Relaxed structures: Fm-3m VN(100) on Fm-3m Cs2PtCl6(100)

13 cells of VN(100) on 2 of Cs2PtCl6(100), with [05-1] along [001]; the film is strained by −2.9% and −2.9% in the plane and +1.9% along its normal. The learned potential PET-MAD placed the film on the substrate, for up to three pairs of terminations. DFT then relaxed up to 6 Å on each side of the interface, with the rest of the substrate held and the rest of the film rigid, and the same atoms of each slab alone.

The interface (48 Cl, 16 Cs, 78 N, 8 Pt and 78 V atoms), relaxed in r2SCAN+rVV10:
228
Lattice="7.1792 7.1792 0 -7.1792 7.1792 0 0 0 48" pbc="T T F"
Cl -3.593 10.762 7.261
Cl 3.586 10.762 7.261
Cs -3.595 7.176 7.373
Cs 3.584 7.176 7.373
Cl -1.928 1.936 9.623
Cl 1.931 1.933 9.629
Cl -1.93 5.236 9.621
Cl 1.926 5.231 9.623
Cl -1.928 9.115 9.623
Cl 1.931 9.113 9.629
Pt -3.589 10.765 9.613
Pt 3.59 10.765 9.613
Cl -1.93 12.415 9.621
Cl 1.926 12.41 9.623
Cl -3.587 3.588 11.947
Cl -3.587 10.767 11.947
Cs 0.002 3.587 12.17
Cs -3.588 7.175 12.226
Cs 3.591 7.175 12.226
Cs 0.002 10.766 12.17
Cl -0.002 7.177 12.424
Cl 7.177 7.177 12.424
Pt 0 0 14.763
Cl -1.654 1.654 14.763
Cl 1.654 1.654 14.763
Cl -5.525 5.525 14.763
Cl -1.654 5.526 14.763
Cl 1.654 5.526 14.763
Cl 5.526 5.526 14.763
Pt 0 7.179 14.763
Cl -1.654 8.833 14.763
Cl 1.654 8.833 14.763
Cl 0 0 17.102
Cl 0 7.179 17.102
Cs 0 3.59 17.302
Cs -3.59 7.179 17.302
Cs 3.59 7.179 17.302
Cs 0 10.769 17.302
Cl -3.59 3.59 17.501
Cl 3.59 3.59 17.501
Cl -1.936 1.936 19.84
Cl 1.936 1.936 19.84
Pt -3.59 3.59 19.84
Pt 3.59 3.59 19.84
Cl -5.243 5.243 19.84
Cl -1.936 5.243 19.84
Cl 1.936 5.243 19.84
Cl 5.243 5.243 19.84
Cl -1.936 9.115 19.84
Cl 1.936 9.115 19.84
Cl -3.59 3.589 22.179
Cl -3.588 10.769 22.178
Cs -0.003 3.584 22.344
Cs -3.593 7.185 22.367
Cs 3.597 7.172 22.372
Cs 0.005 10.774 22.361
Cl 0.006 0.014 22.573
Cl 0 7.164 22.555
Pt 0.009 0.034 24.922
Cl -1.69 5.526 24.873
Cl 1.662 5.506 24.88
Cl -5.482 5.591 24.899
Cl 5.519 5.57 24.904
Pt -0.004 7.146 24.898
Cl -5.501 8.849 24.898
Cl -1.672 8.79 24.883
Cl 1.685 8.767 24.881
Cl 5.499 8.829 24.895
Cs 0.038 10.764 26.948
Cs -0.033 3.589 27.026
Cl 0.016 0.017 27.311
Cl -0.006 7.151 27.265
N -3.08 10.144 30.04
N 2.441 11.262 30.044
N -1.433 1.861 30.076
N 1.337 2.434 30.066
N -1.964 4.613 30.051
N 0.795 5.168 30.097
N 3.554 5.732 30.059
N -5.274 6.838 30.109
N -2.533 7.379 30.079
N 2.995 8.493 30.063
N -0.313 10.694 30.113
N -0.875 13.443 30.137
N 0.233 7.96 30.159
V 0.234 0.756 30.34
V -0.33 3.506 30.39
V 2.476 4.086 30.361
V -3.61 5.72 30.35
V -0.864 6.285 30.353
V 1.897 6.838 30.36
V 4.642 7.381 30.35
V -4.191 8.5 30.351
V -1.46 9.025 30.379
V 1.371 9.602 30.39
V 4.083 10.148 30.355
V -1.99 11.79 30.379
V 0.807 12.379 30.385
V -1.394 1.877 32.172
V 1.345 2.367 32.173
V -1.992 4.636 32.169
V 0.771 5.21 32.18
V 3.535 5.718 32.177
V -5.321 6.854 32.185
V -2.507 7.385 32.179
V 0.261 7.909 32.208
V 2.989 8.501 32.181
V -3.063 10.162 32.173
V -0.343 10.723 32.193
V 2.462 11.225 32.178
V -0.856 13.462 32.196
N 0.218 0.756 32.347
N -0.302 3.533 32.34
N 2.423 4.058 32.313
N -3.648 5.74 32.311
N -0.881 6.279 32.345
N 1.912 6.831 32.348
N 4.653 7.391 32.312
N -4.162 8.488 32.317
N -1.407 9.042 32.343
N 1.321 9.6 32.348
N 4.119 10.139 32.323
N -1.983 11.824 32.349
N 0.804 12.346 32.351
N -1.418 1.866 34.372
N 1.348 2.411 34.373
N -1.98 4.626 34.368
N 0.789 5.176 34.378
N 3.555 5.731 34.372
N -5.292 6.846 34.379
N -2.521 7.377 34.375
N 0.239 7.941 34.394
N 2.994 8.492 34.37
N -3.084 10.151 34.363
N -0.32 10.702 34.388
N 2.461 11.248 34.367
N -0.867 13.456 34.391
V 0.223 0.762 34.627
V -0.314 3.526 34.623
V 2.438 4.074 34.625
V -3.648 5.739 34.626
V -0.862 6.272 34.627
V 1.901 6.827 34.627
V 4.654 7.395 34.626
V -4.161 8.49 34.627
V -1.433 9.04 34.624
V 1.339 9.611 34.622
V 4.116 10.132 34.628
V -1.978 11.801 34.625
V 0.812 12.349 34.624
N 0.239 0.762 36.562
V -1.418 1.867 36.562
V 1.343 2.419 36.562
N -0.314 3.523 36.562
N 2.448 4.076 36.562
V -1.97 4.628 36.562
V 0.791 5.18 36.562
N -3.627 5.732 36.562
V 3.552 5.732 36.562
N -0.866 6.285 36.562
V -5.284 6.837 36.562
N 1.895 6.837 36.562
V -2.523 7.389 36.562
N 4.657 7.389 36.562
V 0.239 7.941 36.562
N -4.179 8.494 36.562
V 3 8.494 36.562
N -1.418 9.046 36.562
N 1.343 9.598 36.562
V -3.075 10.15 36.562
N 4.104 10.15 36.562
V -0.314 10.703 36.562
V 2.448 11.255 36.562
N -1.97 11.807 36.562
N 0.791 12.359 36.562
V -0.866 13.464 36.562
N -1.418 1.862 38.614
N 1.344 2.414 38.614
N -1.97 4.623 38.614
N 0.791 5.176 38.614
N 3.553 5.728 38.614
N -5.283 6.832 38.614
N -2.522 7.385 38.614
N 0.239 7.937 38.614
N 3 8.489 38.614
N -3.074 10.146 38.614
N -0.313 10.698 38.614
N 2.448 11.25 38.614
N -0.865 13.459 38.614
V 0.237 0.757 38.777
V -0.315 3.518 38.777
V 2.446 4.071 38.777
V -3.628 5.727 38.777
V -0.867 6.28 38.777
V 1.894 6.832 38.777
V 4.655 7.384 38.777
V -4.181 8.489 38.777
V -1.419 9.041 38.777
V 1.342 9.593 38.777
V 4.103 10.145 38.777
V -1.972 11.802 38.777
V 0.79 12.354 38.777
V -1.419 1.866 40.579
V 1.342 2.419 40.579
V -1.971 4.628 40.579
V 0.79 5.18 40.579
V 3.551 5.732 40.579
V -5.285 6.837 40.579
V -2.524 7.389 40.579
V 0.238 7.941 40.579
V 2.999 8.493 40.579
V -3.076 10.15 40.579
V -0.315 10.702 40.579
V 2.447 11.255 40.579
V -0.867 13.464 40.579
N 0.24 0.763 40.857
N -0.312 3.524 40.857
N 2.449 4.076 40.857
N -3.625 5.733 40.857
N -0.864 6.285 40.857
N 1.897 6.838 40.857
N 4.658 7.39 40.857
N -4.178 8.494 40.857
N -1.416 9.046 40.857
N 1.345 9.599 40.857
N 4.106 10.151 40.857
N -1.969 11.808 40.857
N 0.793 12.36 40.857

The strained slab of Fm-3m VN(100) alone (78 N and 78 V atoms), relaxed in r2SCAN+rVV10:
156
Lattice="7.1792 7.1792 0 -7.1792 7.1792 0 0 0 24" pbc="T T F"
N -1.262 1.897 6.566
N 1.5 2.452 6.561
N -1.815 4.661 6.565
N 0.948 5.211 6.566
N 3.71 5.764 6.564
N -5.127 6.869 6.554
N -2.363 7.421 6.564
N 0.394 7.971 6.569
N 3.158 8.528 6.568
N -2.92 10.182 6.561
N -0.156 10.736 6.567
N 2.604 11.286 6.566
N -0.709 13.495 6.565
V 0.399 0.792 6.856
V -2.916 3.009 6.862
V -0.158 3.551 6.861
V 2.603 4.109 6.857
V -3.474 5.768 6.857
V -0.706 6.312 6.859
V 2.057 6.869 6.862
V 4.814 7.421 6.86
V -4.022 8.524 6.854
V -1.264 9.081 6.86
V 1.499 9.627 6.86
V -1.813 11.837 6.86
V 0.951 12.396 6.858
V -1.258 1.902 8.677
V 1.5 2.449 8.672
V -1.811 4.656 8.679
V 0.944 5.216 8.677
V 3.707 5.763 8.677
V -5.126 6.869 8.67
V -2.375 7.416 8.673
V 0.397 7.983 8.678
V 3.153 8.516 8.675
V -2.911 10.184 8.674
V -0.155 10.726 8.678
V 2.604 11.29 8.676
V -0.717 13.501 8.677
N 0.397 0.792 8.821
N -2.921 3 8.826
N -0.154 3.556 8.828
N 2.605 4.105 8.82
N -3.47 5.762 8.822
N -0.71 6.32 8.823
N 2.049 6.866 8.829
N 4.813 7.425 8.826
N -4.024 8.529 8.819
N -1.264 9.072 8.827
N 1.504 9.632 8.828
N -1.811 11.84 8.825
N 0.944 12.392 8.822
N -1.26 1.897 10.86
N 1.499 2.45 10.856
N -1.816 4.657 10.859
N 0.946 5.214 10.859
N 3.707 5.761 10.859
N -5.127 6.866 10.853
N -2.368 7.419 10.856
N 0.394 7.976 10.861
N 3.155 8.523 10.859
N -2.92 10.183 10.857
N -0.155 10.731 10.859
N 2.601 11.289 10.86
N -0.714 13.501 10.858
V 0.405 0.799 11.1
V -2.918 2.996 11.097
V -0.152 3.558 11.098
V 2.603 4.103 11.098
V -3.475 5.758 11.1
V -0.716 6.318 11.098
V 2.047 6.868 11.099
V 4.805 7.417 11.097
V -4.021 8.519 11.102
V -1.269 9.076 11.098
V 1.511 9.633 11.098
V -1.806 11.835 11.099
V 0.933 12.4 11.098
N 0.395 0.797 13.04
V -1.261 1.902 13.04
V 1.5 2.454 13.04
N -2.918 3.006 13.04
N -0.157 3.558 13.04
N 2.604 4.111 13.04
V -1.814 4.663 13.04
V 0.948 5.215 13.04
N -3.47 5.767 13.04
V 3.709 5.768 13.04
N -0.709 6.32 13.04
V -5.127 6.872 13.04
N 2.052 6.872 13.04
V -2.366 7.424 13.04
N 4.813 7.424 13.04
V 0.395 7.976 13.04
N -4.023 8.529 13.04
V 3.157 8.529 13.04
N -1.261 9.081 13.04
N 1.5 9.633 13.04
V -2.918 10.185 13.04
V -0.157 10.738 13.04
V 2.604 11.29 13.04
N -1.814 11.842 13.04
N 0.948 12.395 13.04
V -0.709 13.499 13.04
N -1.261 1.897 15.092
N 1.5 2.45 15.092
N -1.813 4.659 15.092
N 0.948 5.211 15.092
N 3.709 5.763 15.092
N -5.127 6.867 15.092
N -2.365 7.42 15.092
N 0.396 7.972 15.092
N 3.157 8.524 15.092
N -2.918 10.181 15.092
N -0.156 10.733 15.092
N 2.605 11.286 15.092
N -0.709 13.495 15.092
V 0.394 0.792 15.255
V -2.919 3.001 15.255
V -0.158 3.553 15.255
V 2.603 4.106 15.255
V -3.472 5.762 15.255
V -0.71 6.315 15.255
V 2.051 6.867 15.255
V 4.812 7.419 15.255
V -4.024 8.524 15.255
V -1.263 9.076 15.255
V 1.499 9.628 15.255
V -1.815 11.837 15.255
V 0.946 12.389 15.255
V -1.262 1.901 17.057
V 1.499 2.454 17.057
V -1.815 4.663 17.057
V 0.947 5.215 17.057
V 3.708 5.767 17.057
V -5.128 6.872 17.057
V -2.367 7.424 17.057
V 0.394 7.976 17.057
V 3.156 8.528 17.057
V -2.919 10.185 17.057
V -0.158 10.737 17.057
V 2.603 11.29 17.057
V -0.71 13.499 17.057
N 0.397 0.798 17.335
N -2.916 3.007 17.335
N -0.155 3.559 17.335
N 2.606 4.111 17.335
N -3.469 5.768 17.335
N -0.707 6.32 17.335
N 2.054 6.873 17.335
N 4.815 7.425 17.335
N -4.021 8.529 17.335
N -1.26 9.082 17.335
N 1.502 9.634 17.335
N -1.812 11.843 17.335
N 0.949 12.395 17.335
